Relaxed crystal structures

IrCdBi (F-43m), relaxed in r2SCAN+rVV10:
{"group": "F-43m", "cell": {"a": 6.455}, "sites": [["Cd", "4a", 0, 0, 0], ["Bi", "4b", 0.5, 0.5, 0.5], ["Ir", "4c", 0.25, 0.25, 0.25]]}

RhCdBi (F-43m), relaxed in r2SCAN+rVV10:
{"group": "F-43m", "cell": {"a": 6.426}, "sites": [["Cd", "4a", 0, 0, 0], ["Bi", "4b", 0.5, 0.5, 0.5], ["Rh", "4c", 0.25, 0.25, 0.25]]}

LaIr2CdBi2 (P-4m2), relaxed in r2SCAN+rVV10:
{"group": "P-4m2", "cell": {"a": 4.718, "c": 6.631}, "sites": [["Cd", "1a", 0, 0, 0], ["La", "1c", 0.5, 0.5, 0.5], ["Bi", "1b", 0.5, 0.5, 0], ["Bi", "1d", 0, 0, 0.5], ["Ir", "2g", 0, 0.5, 0.239]]}

LaIr2CdBi2 (P-4m2), relaxed in PBEsol:
{"group": "P-4m2", "cell": {"a": 4.697, "c": 6.614}, "sites": [["Cd", "1a", 0, 0, 0], ["La", "1c", 0.5, 0.5, 0.5], ["Bi", "1b", 0.5, 0.5, 0], ["Bi", "1d", 0, 0, 0.5], ["Ir", "2g", 0, 0.5, 0.2415]]}

ThIr2CdBi2 (P-4m2), relaxed in r2SCAN+rVV10:
{"group": "P-4m2", "cell": {"a": 4.704, "c": 6.681}, "sites": [["Cd", "1a", 0, 0, 0], ["Th", "1c", 0.5, 0.5, 0.5], ["Bi", "1b", 0.5, 0.5, 0], ["Bi", "1d", 0, 0, 0.5], ["Ir", "2g", 0, 0.5, 0.2549]]}

ThPt2CdBi2 (I-42d), relaxed in r2SCAN+rVV10:
{"group": "I-42d", "cell": {"a": 6.736, "c": 13.462}, "sites": [["Cd", "4a", 0, 0, 0], ["Th", "4b", 0, 0, 0.5], ["Bi", "8c", 0, 0, 0.2438], ["Pt", "8d", 0.2551, 0.25, 0.125]]}

SrIr2CdBi2 (P-4m2), relaxed in r2SCAN:
{"group": "P-4m2", "cell": {"a": 4.751, "c": 6.623}, "sites": [["Cd", "1a", 0, 0, 0], ["Sr", "1c", 0.5, 0.5, 0.5], ["Bi", "1b", 0.5, 0.5, 0], ["Bi", "1d", 0, 0, 0.5], ["Ir", "2g", 0, 0.5, 0.2232]]}

YPt2CdBi2 (I-42d), relaxed in r2SCAN+rVV10:
{"group": "I-42d", "cell": {"a": 6.602, "c": 13.294}, "sites": [["Cd", "4a", 0, 0, 0], ["Y", "4b", 0, 0, 0.5], ["Bi", "8c", 0, 0, 0.2484], ["Pt", "8d", 0.2489, 0.25, 0.125]]}

ZrIr2CdBi2 (I-42d), relaxed in r2SCAN+rVV10:
{"group": "I-42d", "cell": {"a": 6.452, "c": 12.914}, "sites": [["Cd", "4a", 0, 0, 0], ["Zr", "4b", 0, 0, 0.5], ["Bi", "8c", 0, 0, 0.2453], ["Ir", "8d", 0.2665, 0.25, 0.125]]}

LuPt2CdBi2 (I-42d), relaxed in r2SCAN+rVV10:
{"group": "I-42d", "cell": {"a": 6.557, "c": 13.211}, "sites": [["Cd", "4a", 0, 0, 0], ["Lu", "4b", 0, 0, 0.5], ["Bi", "8c", 0, 0, 0.2479], ["Pt", "8d", 0.2552, 0.25, 0.125]]}
